Relaxed structures from a DFT study of an N vacancy near the interface of Si3N4 on the polar faces of GaN

They can include metastable forms and reference structures, such as a clean host or a free molecule. Learned potentials proposed many of the starting structures, and made any amorphous part.

A periodic cell (Ga75H21N145Si50, charge -1), relaxed in r2SCAN:
291
Lattice="11.4786 0 0 -0.4415 11.4701 0 -0.2932 -0.2245 23.9293" pbc="T T T"
H 7.209 10.318 0.012
N 10.154 1.228 0.444
N 0.028 6.621 0.554
N 9.181 4.4 0.688
N 1.672 0.43 0.837
N 6.983 1.967 0.795
N 3.834 2.711 0.832
N 0.759 3.56 0.836
N 6.127 4.982 0.761
N 2.151 8.855 0.829
N 10.525 9.632 0.779
N 4.301 11.084 0.771
N 3.045 5.775 0.864
N 8.292 7.355 0.92
N 5.249 8.077 0.885
N 7.402 10.405 1
Ga 8.729 2.498 1.248
Ga 10.122 7.836 1.345
Ga 9.217 10.971 1.308
Ga 6.516 0.277 1.446
Ga 3.363 0.898 1.441
Ga 0.392 1.677 1.362
Ga 5.682 3.174 1.404
Ga 10.946 4.869 1.421
Ga 4.741 6.26 1.407
Ga 1.774 7.028 1.373
Ga 0.825 10.182 1.383
Ga 2.576 4.082 1.461
Ga 7.839 5.559 1.456
Ga 6.983 8.616 1.548
Ga 3.901 9.338 1.485
N 0.332 1.748 3.336
N 8.772 2.512 3.266
N 10.946 4.838 3.339
N 10.081 7.851 3.306
N 9.194 10.944 3.288
N 6.505 0.205 3.395
N 3.447 0.954 3.394
N 5.628 3.268 3.362
N 2.545 4.009 3.405
N 7.851 5.556 3.376
N 4.787 6.323 3.378
N 1.666 7.095 3.353
N 3.879 9.37 3.404
N 0.788 10.128 3.357
N 6.974 8.62 3.452
Ga 1.656 0.456 3.987
Ga 10.065 1.244 3.987
Ga 6.986 2.006 3.956
Ga 3.874 2.74 4.025
Ga 0.778 3.517 4.003
Ga 9.188 4.275 3.983
Ga 6.074 5.038 4.015
Ga 2.997 5.814 3.988
Ga -0.08 6.608 4.02
Ga 8.323 7.343 4.013
Ga 2.092 8.866 4.024
Ga 10.502 9.653 3.972
Ga 7.428 10.437 3.998
Ga 4.314 11.164 4.049
Ga 5.198 8.091 4.051
N 10.054 1.238 5.946
N 6.967 2.006 5.922
N 9.181 4.29 5.931
N 10.486 9.659 5.928
N 7.414 10.434 5.945
N 1.647 0.468 5.957
N 3.861 2.756 5.972
N 0.769 3.529 5.957
N 6.071 5.048 5.953
N 2.976 5.822 5.951
N -0.11 6.598 5.964
N 8.3 7.359 5.95
N 5.179 8.11 5.981
N 2.084 8.883 5.971
N 4.299 11.172 5.988
Ga 6.514 0.227 6.59
Ga 3.404 0.979 6.623
Ga 0.338 1.748 6.623
Ga 8.724 2.508 6.582
Ga 5.63 3.261 6.592
Ga 2.538 4.038 6.608
Ga 10.94 4.809 6.61
Ga 7.841 5.564 6.558
Ga 4.74 6.314 6.603
Ga 1.661 7.096 6.616
Ga 10.058 7.893 6.606
Ga 6.955 8.645 6.562
Ga 3.847 9.386 6.612
Ga 0.762 10.162 6.623
Ga 9.177 10.927 6.605
N 6.485 0.226 8.541
N 8.71 2.518 8.526
N 5.612 3.264 8.536
N 7.826 5.58 8.486
N 4.73 6.309 8.545
N 10.039 7.929 8.55
N 6.926 8.664 8.493
N 3.826 9.38 8.547
N 3.391 0.986 8.572
N 0.337 1.754 8.587
N 2.532 4.042 8.56
N 10.944 4.824 8.563
N 1.642 7.102 8.561
N 0.753 10.16 8.588
N 9.167 10.933 8.558
Ga 9.151 4.32 9.135
Ga 8.253 7.381 9.097
Ga 5.171 8.108 9.133
Ga 10.034 1.252 9.197
Ga 6.941 2.008 9.181
Ga 3.847 2.769 9.229
Ga 0.79 3.537 9.25
Ga 6.078 5.041 9.166
Ga 2.956 5.822 9.221
Ga -0.141 6.643 9.201
Ga 2.07 8.876 9.233
Ga 7.387 10.435 9.164
Ga 4.262 11.162 9.182
Ga 1.646 0.458 9.276
Ga 10.48 9.695 9.302
N 8.195 7.419 10.986
N 10.01 1.28 11.128
N 6.937 2.005 11.132
N 9.142 4.363 11.052
N 6.091 5.018 11.11
N -0.204 6.712 11.138
N 5.163 8.081 11.06
N 7.366 10.463 11.107
N 4.217 11.117 11.118
N 1.641 0.436 11.234
N 3.844 2.772 11.173
N 0.794 3.555 11.235
N 2.939 5.838 11.167
N 2.07 8.846 11.188
N 10.475 9.777 11.331
Ga 10.908 4.891 11.65
Ga 6.41 0.224 11.699
Ga 8.715 2.589 11.716
Ga 7.828 5.674 11.721
Ga 4.749 6.291 11.709
Ga 6.912 8.664 11.666
Ga 0.3 1.735 11.846
Ga 5.615 3.247 11.795
Ga 1.573 7.072 11.849
Ga 3.856 9.304 11.754
Ga 3.404 0.978 11.88
Ga 9.856 8.004 11.864
Ga 9.057 11.05 11.879
Ga 2.577 4.076 11.95
Ga 0.856 10.121 12.006
H 3.486 1.039 13.433
H 0.181 1.533 13.383
N 6.156 0.064 13.56
N 8.882 2.906 13.571
N 10.863 5.049 13.59
N 8.288 5.894 13.578
N 5.094 6.19 13.596
N 6.711 8.809 13.566
N 5.588 3.195 13.81
N 2.992 4.334 13.82
N 1.368 7.066 13.784
N 3.947 8.691 13.758
N 8.892 -0.125 13.899
H 0.049 4.346 13.933
H 6.57 3.393 14.039
N 1.488 9.758 13.963
Si 9.17 4.53 14.076
Si 9.111 7.407 14.07
H 4.089 9.64 14.136
Si 5.464 7.74 14.189
Si 6.86 10.445 14.218
Si 4.626 4.694 14.342
Si -0.192 6.636 14.413
H 0.532 2.582 14.519
Si 2.327 8.295 14.51
H 9.209 10.899 14.45
Si 5.804 1.29 14.717
Si 8.7 1.635 14.761
N 0.621 3.335 15.207
Si 2.239 3.883 15.287
Si 0.907 10.578 15.27
N 1.543 0.778 15.517
N 7.22 1.655 15.507
N 9.265 4.339 15.748
N 10.691 10.604 15.71
N 3.424 2.71 15.847
N 8.678 7.968 15.752
N 4.7 0.417 15.913
N 10.095 1.793 15.866
N 5.774 7.648 15.886
N 6.636 10.163 15.893
N 4.765 4.817 16.085
Si 10.634 3.41 16.168
N -0.261 6.703 16.153
N 2.849 8.013 16.185
Si -0.105 0.777 16.271
Si 3.064 1.148 16.272
H 9.137 5.14 16.35
N 2.01 5.203 16.445
Si 7.157 8.578 16.385
Si 9.906 7.566 16.922
Si 4.448 7.912 16.897
N 1.344 10.013 16.91
Si 5.348 10.846 16.888
H 6.474 2.062 17.05
Si 4.601 3.31 16.975
Si 3.521 5.369 17.209
Si 0.575 5.651 17.249
Si -0.305 10.185 17.328
N 4.313 9.551 17.535
N 11.093 4.134 17.641
Si 2.571 9.143 17.608
N 5.735 2.328 17.741
H 6.842 6.023 17.833
N 2.633 1.334 17.925
N -0.112 0.305 18.015
N 10.407 8.88 17.984
N 9.424 6.425 18.099
N 4.138 6.676 18.102
N 7.184 8.732 18.12
N 6.914 0.081 18.175
N 3.564 3.979 18.206
H 2.062 0.605 18.326
H 8.794 2.079 18.568
N 0.654 6.667 18.672
Si 7.955 5.964 18.792
Si 2.713 2.715 18.927
Si 7.436 10.327 18.866
Si 5.973 1.244 19.136
N 9.634 2.156 19.139
Si 10.071 3.835 19.064
N 8.373 4.398 19.334
N 2.14 8.822 19.349
Si 10.391 0.655 19.426
Si 10.586 6.468 19.399
N 9.032 10.63 19.519
Si 6.546 8.104 19.691
Si 10.168 9.263 19.67
Si 4.323 6.257 19.828
N 5.015 -0.08 19.95
N 1.327 3.01 19.956
Si 1.651 7.242 19.987
N 3.816 2.293 20.147
N 10.925 4.925 20.102
N 5.468 4.879 20.18
N 7.53 6.839 20.244
N 2.624 5.843 20.306
N 9.941 7.739 20.343
N 4.941 7.908 20.265
N 6.68 9.727 20.298
N 6.424 2.444 20.381
Si 7.136 4.01 20.436
N 2.174 0.298 20.509
Si 1.142 4.627 20.616
N 0.014 9.861 20.64
Si 1.756 10.044 20.589
Si 3.808 0.727 20.788
Si 4.922 3.344 20.757
Si 4.82 9.721 20.788
Si 1.161 1.582 21.046
N 11.017 0.924 21.139
H -0.345 10.678 21.15
Si 8.716 7.349 21.474
N 0.745 7.352 21.608
H 0.212 8.221 21.561
N 3.176 9.855 21.676
Si 7.291 10.072 21.903
N 8.39 0.264 22.133
N 7.38 4.285 22.178
N 0.791 4.812 22.329
N 8.229 8.725 22.324
N 4.537 3.623 22.416
N 9.562 6.008 22.375
N 5.564 10.136 22.394
H 7.581 0.807 22.455
N 4.099 0.924 22.471
Si 9.821 1.246 22.493
N 1.69 2.286 22.537
N 10.131 3.019 22.524
H 5.52 6.115 22.561
Si -0.145 6.221 22.662
Si 8.98 4.382 22.841
Si 5.801 4.714 22.937
Si 4.077 10.812 22.948
Si 3.443 2.393 23.037
Si 0.392 3.334 23.042
H 1.912 8.621 23.736
H 10.156 9.388 23.687
H 7.948 7.288 23.838
H 4.992 7.906 23.794

A periodic cell (Ga75H21N145Si50, charge -1), relaxed in r2SCAN:
291
Lattice="11.4786 0 0 -0.4415 11.4701 0 -0.2932 -0.2245 23.9293" pbc="T T T"
H 7.234 10.305 0.012
N 10.164 1.237 0.434
N 0.035 6.63 0.548
N 9.191 4.412 0.683
N 1.684 0.432 0.839
N 6.994 1.967 0.799
N 3.841 2.714 0.838
N 0.767 3.567 0.833
N 6.136 4.983 0.772
N 2.163 8.857 0.833
N 10.536 9.636 0.783
N 4.31 11.082 0.776
N 3.055 5.777 0.869
N 8.302 7.357 0.922
N 5.26 8.078 0.895
N 7.416 10.405 1.001
Ga 8.741 2.5 1.243
Ga 10.132 7.84 1.348
Ga 9.23 10.977 1.309
Ga 6.53 0.274 1.448
Ga 3.373 0.899 1.446
Ga 0.401 1.681 1.357
Ga 5.692 3.172 1.409
Ga 10.955 4.875 1.42
Ga 4.751 6.26 1.418
Ga 1.781 7.029 1.373
Ga 0.836 10.184 1.389
Ga 2.584 4.084 1.467
Ga 7.849 5.562 1.462
Ga 3.911 9.337 1.494
Ga 6.996 8.617 1.554
N 0.344 1.74 3.336
N 8.787 2.504 3.267
N 10.957 4.831 3.34
N 10.093 7.846 3.31
N 9.208 10.938 3.292
N 6.521 0.195 3.4
N 3.46 0.945 3.4
N 5.641 3.258 3.368
N 2.557 4.001 3.409
N 7.864 5.548 3.381
N 4.8 6.315 3.386
N 1.678 7.089 3.355
N 3.892 9.362 3.413
N 0.8 10.122 3.362
N 6.989 8.613 3.458
Ga 1.667 0.448 3.994
Ga 10.079 1.234 3.996
Ga 7.001 1.996 3.961
Ga 3.886 2.731 4.03
Ga 0.788 3.507 4.005
Ga 9.2 4.265 3.986
Ga 6.088 5.027 4.021
Ga 3.007 5.806 3.991
Ga -0.068 6.601 4.023
Ga 8.337 7.335 4.019
Ga 2.103 8.861 4.032
Ga 10.515 9.647 3.98
Ga 7.445 10.427 4.01
Ga 5.214 8.082 4.058
Ga 4.329 11.157 4.057
N 6.983 1.985 5.929
N 9.193 4.271 5.935
N 10.502 9.643 5.937
N 1.659 0.452 5.967
N 10.07 1.216 5.959
N 3.874 2.737 5.978
N 0.781 3.508 5.959
N 6.087 5.028 5.958
N 2.99 5.804 5.953
N -0.095 6.581 5.965
N 8.317 7.341 5.956
N 5.199 8.092 5.988
N 2.097 8.872 5.98
N 7.433 10.412 5.96
N 4.316 11.158 5.997
Ga 6.535 0.205 6.602
Ga 3.417 0.961 6.632
Ga 0.353 1.73 6.639
Ga 8.74 2.487 6.591
Ga 5.646 3.239 6.597
Ga 2.549 4.019 6.608
Ga 10.954 4.791 6.61
Ga 7.857 5.547 6.565
Ga 4.754 6.295 6.601
Ga 1.676 7.08 6.616
Ga 10.075 7.876 6.614
Ga 6.977 8.621 6.581
Ga 3.865 9.368 6.613
Ga 0.773 10.148 6.644
Ga 9.195 10.904 6.63
N 8.727 2.487 8.536
N 5.627 3.229 8.543
N 7.839 5.554 8.493
N 4.745 6.28 8.541
N 6.955 8.623 8.516
N 3.852 9.354 8.545
N 6.512 0.19 8.557
N 3.404 0.96 8.584
N 0.353 1.728 8.608
N 2.54 4.01 8.559
N 10.957 4.799 8.558
N 1.663 7.081 8.557
N 10.062 7.903 8.553
N 0.762 10.142 8.618
N 9.19 10.896 8.591
Ga 9.168 4.295 9.136
Ga 8.294 7.343 9.129
Ga 5.191 8.074 9.136
Ga 10.052 1.221 9.216
Ga 6.96 1.975 9.192
Ga 3.857 2.745 9.231
Ga 6.088 5.012 9.162
Ga 2.97 5.79 9.209
Ga -0.121 6.616 9.201
Ga 2.095 8.857 9.227
Ga 7.411 10.392 9.191
Ga 4.281 11.136 9.18
Ga 1.663 0.438 9.307
Ga 0.794 3.52 9.264
Ga 10.496 9.644 9.355
N 9.149 4.33 11.043
N 8.265 7.353 11.019
N 6.08 4.972 11.106
N 2.95 5.788 11.148
N -0.159 6.678 11.119
N 5.181 8.034 11.063
N 7.393 10.39 11.147
N 4.237 11.088 11.112
N 10.024 1.24 11.152
N 6.952 1.954 11.15
N 3.847 2.749 11.183
N 0.787 3.533 11.247
N 2.108 8.837 11.172
N 1.669 0.422 11.293
N 10.491 9.696 11.409
Ga 6.442 0.148 11.705
Ga 8.73 2.57 11.716
Ga 10.905 4.875 11.704
Ga 7.815 5.605 11.715
Ga 4.74 6.24 11.715
Ga 6.936 8.579 11.674
Ga 5.624 3.207 11.779
Ga 1.613 7.06 11.785
Ga 3.891 9.276 11.755
Ga 3.452 0.956 11.877
Ga 0.307 1.727 11.873
Ga 9.084 10.998 11.899
Ga 2.556 4.048 11.965
Ga 9.931 7.863 12.017
Ga 0.881 10.082 12.027
H 0.159 1.581 13.416
N 6.092 -0.023 13.534
H 3.782 1.111 13.453
N 10.632 5.274 13.523
N 8.859 2.982 13.56
N 7.985 5.789 13.638
N 4.946 6.083 13.612
N 6.906 8.304 13.561
N 1.471 7.119 13.695
N 4.058 8.679 13.744
N 9.013 0.002 13.915
N 5.578 3.121 13.853
N 2.944 4.178 13.85
N 1.563 9.772 13.935
Si 8.385 7.46 13.977
H 6.558 3.362 14.052
Si 9.134 4.622 14.074
H 4.286 9.615 14.115
Si 5.473 7.584 14.191
Si 4.545 4.609 14.379
Si 0.276 6.162 14.441
H 0.4 2.679 14.541
Si 2.405 8.324 14.468
H 9.335 11.026 14.486
Si 5.587 1.313 14.559
Si 6.956 11.166 14.597
Si 8.791 1.732 14.706
H 1.053 4.99 14.712
Si 0.944 10.592 15.227
N 7.222 1.356 15.27
N 1.684 0.76 15.44
Si 2.147 3.867 15.355
N 0.58 3.054 15.482
N 10.724 10.774 15.6
N 8.585 7.907 15.719
N 9.165 4.37 15.756
N 4.701 0.427 15.908
N 9.995 1.819 15.929
N 3.435 2.731 15.893
N 5.737 7.633 15.9
N 6.625 10.158 15.908
N -0.286 6.686 16.026
N 4.765 4.823 16.105
Si 0.034 1.002 16.158
Si 10.51 3.441 16.23
N 2.833 8.018 16.167
Si 3.106 1.155 16.286
H 9.041 5.178 16.351
Si 7.112 8.572 16.379
N 2.006 5.152 16.602
Si 9.894 7.577 16.812
Si 4.415 7.916 16.902
N 1.285 10.013 16.875
Si 5.312 10.839 16.908
H 6.476 1.992 17.026
Si 4.623 3.322 16.992
Si 0.528 5.684 17.248
Si -0.378 10.305 17.222
Si 3.538 5.354 17.27
N 4.271 9.564 17.523
Si 2.517 9.158 17.575
N 5.789 2.335 17.705
N 11.014 4.199 17.661
H 6.832 6.048 17.818
N 10.338 8.956 17.846
N -0.098 0.413 17.942
N 2.648 1.337 17.935
N 9.419 6.48 18.05
N 4.136 6.692 18.12
N 7.147 8.753 18.112
N 6.9 0.098 18.158
H 2.057 0.618 18.325
N 3.643 3.966 18.263
H 8.755 2.142 18.631
N 0.617 6.749 18.625
Si 7.957 6.016 18.764
Si 7.435 10.349 18.843
Si 2.729 2.72 18.942
Si 5.986 1.268 19.14
Si 10.051 3.886 19.095
N 9.618 2.21 19.167
N 8.367 4.458 19.34
N 2.145 8.843 19.326
Si 10.406 0.71 19.369
Si 10.568 6.519 19.364
N 9.042 10.68 19.448
Si 10.166 9.302 19.564
Si 6.54 8.136 19.688
Si 4.313 6.298 19.843
N 1.328 3.042 19.946
N 5.028 -0.048 19.952
Si 1.626 7.279 19.958
N 10.932 4.99 20.098
N 3.81 2.303 20.181
N 5.456 4.924 20.21
N 7.53 6.874 20.229
N 2.594 5.875 20.279
N 9.925 7.797 20.289
N 4.939 7.944 20.273
N 6.694 9.76 20.289
N 6.42 2.496 20.358
Si 7.124 4.072 20.438
N 2.179 0.321 20.513
N 0.011 9.897 20.542
Si 1.142 4.66 20.61
Si 1.752 10.069 20.557
Si 3.813 0.734 20.807
Si 4.915 3.373 20.761
Si 4.824 9.748 20.786
Si 1.162 1.606 21.039
N 11.021 0.949 21.115
H -0.363 10.703 21.06
Si 8.724 7.394 21.451
H 0.177 8.247 21.529
N 0.724 7.388 21.584
N 3.178 9.885 21.657
Si 7.297 10.101 21.896
N 8.393 0.293 22.119
N 7.381 4.317 22.181
N 0.794 4.838 22.325
N 8.238 8.757 22.318
N 4.541 3.639 22.425
N 9.564 6.045 22.359
N 5.569 10.155 22.389
H 7.587 0.835 22.453
N 4.106 0.935 22.487
Si 9.83 1.268 22.471
N 1.694 2.307 22.532
N 10.138 3.045 22.514
H 5.51 6.133 22.588
Si -0.147 6.247 22.65
Si 8.985 4.41 22.835
Si 5.802 4.73 22.949
Si 3.447 2.406 23.042
Si 0.399 3.357 23.039
Si 4.081 10.821 22.953
H 1.922 8.627 23.74
H 10.167 9.393 23.691
H 7.959 7.281 23.839
H 5.003 7.904 23.804

A periodic cell (Ga75H21N145Si50, net moment 1 μB), relaxed in r2SCAN:
291
Lattice="11.4786 0 0 -0.4415 11.4701 0 -0.2932 -0.2245 23.9293" pbc="T T T"
H 7.222 10.312 0.023
N 10.154 1.229 0.445
N 0.029 6.626 0.544
N 9.18 4.403 0.685
N 1.676 0.431 0.845
N 6.986 1.965 0.802
N 3.833 2.712 0.837
N 0.758 3.564 0.834
N 6.128 4.981 0.762
N 2.157 8.857 0.836
N 10.53 9.634 0.787
N 4.299 11.087 0.78
N 3.049 5.776 0.868
N 8.297 7.356 0.926
N 5.255 8.078 0.897
N 7.408 10.404 1.011
Ga 8.731 2.499 1.251
Ga 10.128 7.837 1.349
Ga 9.223 10.973 1.318
Ga 0.394 1.679 1.363
Ga 5.684 3.173 1.408
Ga 10.946 4.872 1.419
Ga 4.745 6.26 1.414
Ga 1.775 7.029 1.371
Ga 0.831 10.183 1.392
Ga 6.521 0.274 1.453
Ga 3.365 0.9 1.452
Ga 2.577 4.084 1.465
Ga 7.841 5.56 1.46
Ga 3.906 9.338 1.496
Ga 6.99 8.615 1.56
N 0.341 1.746 3.342
N 8.783 2.51 3.273
N 10.954 4.836 3.341
N 10.091 7.849 3.314
N 9.205 10.941 3.3
N 6.518 0.2 3.406
N 3.457 0.951 3.405
N 5.638 3.265 3.369
N 2.554 4.006 3.41
N 7.862 5.553 3.382
N 4.798 6.32 3.387
N 1.676 7.093 3.357
N 3.891 9.367 3.416
N 0.798 10.126 3.367
N 6.987 8.616 3.466
Ga 1.665 0.453 3.993
Ga 10.075 1.24 3.995
Ga 6.997 2.002 3.96
Ga 3.885 2.738 4.028
Ga 0.786 3.515 4.005
Ga 9.198 4.272 3.988
Ga 6.087 5.034 4.021
Ga 3.007 5.811 3.989
Ga -0.069 6.605 4.023
Ga 8.336 7.338 4.021
Ga 2.103 8.864 4.031
Ga 10.513 9.649 3.98
Ga 7.441 10.432 4.011
Ga 5.212 8.087 4.06
Ga 4.326 11.161 4.056
N 6.986 1.998 5.931
N 9.197 4.284 5.942
N 10.504 9.651 5.941
N 1.661 0.461 5.968
N 10.07 1.229 5.961
N 3.877 2.75 5.979
N 0.783 3.522 5.963
N 6.092 5.041 5.964
N 2.994 5.815 5.958
N -0.092 6.59 5.972
N 8.321 7.351 5.964
N 5.202 8.104 5.995
N 2.102 8.879 5.983
N 7.435 10.423 5.965
N 4.318 11.166 6
Ga 6.535 0.22 6.595
Ga 3.42 0.972 6.623
Ga 0.354 1.741 6.63
Ga 8.741 2.501 6.589
Ga 5.649 3.252 6.593
Ga 2.553 4.03 6.605
Ga 10.957 4.803 6.614
Ga 7.861 5.559 6.57
Ga 4.759 6.307 6.601
Ga 1.68 7.09 6.616
Ga 10.079 7.885 6.614
Ga 6.98 8.633 6.579
Ga 3.868 9.379 6.614
Ga 0.778 10.155 6.633
Ga 9.199 10.917 6.621
N 8.733 2.509 8.541
N 5.635 3.25 8.543
N 7.851 5.575 8.508
N 4.756 6.301 8.549
N 6.964 8.643 8.525
N 6.516 0.213 8.554
N 3.412 0.973 8.575
N 0.357 1.743 8.601
N 2.549 4.028 8.561
N 10.965 4.816 8.575
N 1.669 7.094 8.567
N 10.072 7.915 8.566
N 3.858 9.368 8.556
N 0.772 10.148 8.61
N 9.198 10.915 8.587
Ga 9.175 4.309 9.14
Ga 8.303 7.367 9.126
Ga 5.199 8.094 9.134
Ga 10.057 1.241 9.208
Ga 6.965 1.998 9.188
Ga 3.867 2.756 9.222
Ga 6.096 5.028 9.16
Ga 2.982 5.807 9.204
Ga -0.108 6.632 9.206
Ga 2.1 8.87 9.23
Ga 7.416 10.424 9.171
Ga 4.289 11.156 9.176
Ga 1.669 0.449 9.281
Ga 0.808 3.527 9.253
Ga 10.507 9.668 9.332
N 8.284 7.397 11.042
N 10.029 1.263 11.147
N 6.963 1.987 11.15
N 9.165 4.357 11.066
N 6.106 5 11.11
N 2.978 5.814 11.148
N 5.207 8.068 11.082
N 7.399 10.436 11.133
N 4.251 11.113 11.114
N 1.667 0.425 11.247
N 3.861 2.758 11.167
N -0.143 6.692 11.151
N 2.115 8.842 11.191
N 0.805 3.543 11.25
N 10.509 9.729 11.402
Ga 6.957 8.637 11.623
Ga 6.442 0.203 11.699
Ga 8.739 2.582 11.73
Ga 10.931 4.878 11.661
Ga 7.835 5.64 11.701
Ga 4.769 6.269 11.707
Ga 3.896 9.311 11.743
Ga 5.628 3.227 11.793
Ga 1.648 7.06 11.82
Ga 3.433 0.97 11.876
Ga 0.322 1.719 11.856
Ga 2.591 4.058 11.935
Ga 9.098 11.026 11.892
Ga 9.971 7.937 11.988
Ga 0.898 10.112 12.019
H 3.566 1.02 13.431
H 0.185 1.508 13.39
N 6.178 -0.037 13.56
N 8.876 2.965 13.581
N 10.779 5.18 13.591
N 8.131 5.928 13.617
N 5.061 6.159 13.603
N 6.916 8.629 13.636
N 5.573 3.16 13.81
N 2.979 4.309 13.799
N 1.506 7.047 13.761
N 4.036 8.72 13.763
N 8.931 -0.125 13.911
H -0.053 4.481 14.012
Si 8.497 7.6 14.01
N 1.526 9.758 13.967
H 6.551 3.356 14.055
Si 9.104 4.61 14.094
H 4.197 9.667 14.143
Si 5.451 7.672 14.227
Si 4.6 4.653 14.343
Si -0.107 6.761 14.287
Si 6.938 10.459 14.269
H 0.466 2.64 14.44
Si 2.394 8.32 14.503
H 9.268 10.935 14.47
Si 5.785 1.237 14.693
Si 8.698 1.672 14.756
N 0.563 3.391 15.129
Si 2.199 3.89 15.257
Si 0.904 10.583 15.258
N 1.526 0.789 15.497
N 7.207 1.616 15.466
N 10.681 10.615 15.678
N 3.379 2.72 15.839
N 9.216 4.366 15.752
N 8.579 7.972 15.752
N 4.677 0.409 15.894
N 10.083 1.812 15.857
N 5.745 7.63 15.916
N 6.609 10.142 15.905
N -0.338 6.764 16.024
Si 10.601 3.436 16.138
N 4.734 4.816 16.079
N 2.84 8.029 16.18
Si -0.118 0.789 16.256
Si 3.04 1.156 16.263
H 9.107 5.146 16.385
N 1.974 5.231 16.398
Si 7.097 8.575 16.452
Si 9.857 7.591 16.872
Si 4.415 7.911 16.92
N 1.32 10.02 16.899
Si 5.318 10.853 16.898
H 6.437 2.066 17.045
Si 4.559 3.314 16.97
Si 3.475 5.371 17.196
Si 0.525 5.702 17.169
Si -0.334 10.196 17.305
N 4.292 9.558 17.538
N 11.074 4.171 17.595
Si 2.547 9.161 17.607
N 5.695 2.325 17.727
H 6.815 6.034 17.826
N 2.618 1.329 17.918
N 10.345 8.901 17.939
N -0.138 0.312 17.991
N 9.398 6.439 18.05
N 4.095 6.673 18.101
N 6.884 0.087 18.17
N 3.515 3.982 18.19
N 7.148 8.736 18.154
H 2.075 0.587 18.332
H 8.771 2.103 18.583
N 0.62 6.716 18.591
Si 7.937 5.976 18.776
Si 2.687 2.711 18.925
Si 7.403 10.341 18.883
Si 10.065 3.856 19.038
Si 5.939 1.253 19.137
N 9.636 2.178 19.115
N 8.363 4.413 19.317
N 2.123 8.831 19.336
Si 10.375 0.669 19.414
Si 10.569 6.489 19.352
N 9.005 10.648 19.505
Si 10.135 9.275 19.643
Si 6.522 8.103 19.723
Si 4.293 6.254 19.825
Si 1.617 7.249 19.945
N 4.995 -0.078 19.951
N 1.303 3.009 19.95
N 3.807 2.292 20.134
N 10.927 4.953 20.06
N 5.441 4.883 20.167
N 7.516 6.836 20.239
N 2.579 5.843 20.27
N 9.912 7.746 20.305
N 4.913 7.906 20.269
N 6.656 9.733 20.312
N 6.413 2.455 20.365
Si 7.125 4.023 20.427
N 2.156 0.302 20.506
Si 1.127 4.633 20.602
N -0.011 9.87 20.603
Si 1.735 10.048 20.584
Si 3.79 0.729 20.792
Si 4.908 3.348 20.753
Si 4.796 9.726 20.799
Si 1.142 1.585 21.047
N 10.999 0.926 21.13
H -0.372 10.685 21.114
Si 8.709 7.35 21.465
H 0.179 8.22 21.525
N 0.716 7.354 21.566
N 3.154 9.86 21.676
Si 7.274 10.074 21.916
N 8.375 0.266 22.142
N 7.37 4.292 22.169
N 0.775 4.814 22.313
N 8.219 8.725 22.314
N 4.528 3.624 22.413
N 9.556 6.011 22.359
N 5.544 10.134 22.403
H 7.57 0.808 22.478
N 4.085 0.926 22.473
Si 9.809 1.248 22.496
N 1.68 2.289 22.533
N 10.123 3.022 22.519
H 5.502 6.113 22.559
Si -0.155 6.226 22.648
Si 8.972 4.385 22.836
Si 5.792 4.715 22.939
Si 3.434 2.396 23.042
Si 0.384 3.339 23.039
Si 4.061 10.815 22.958
H 1.919 8.63 23.744
H 10.167 9.393 23.695
H 7.95 7.288 23.844
H 5 7.909 23.807
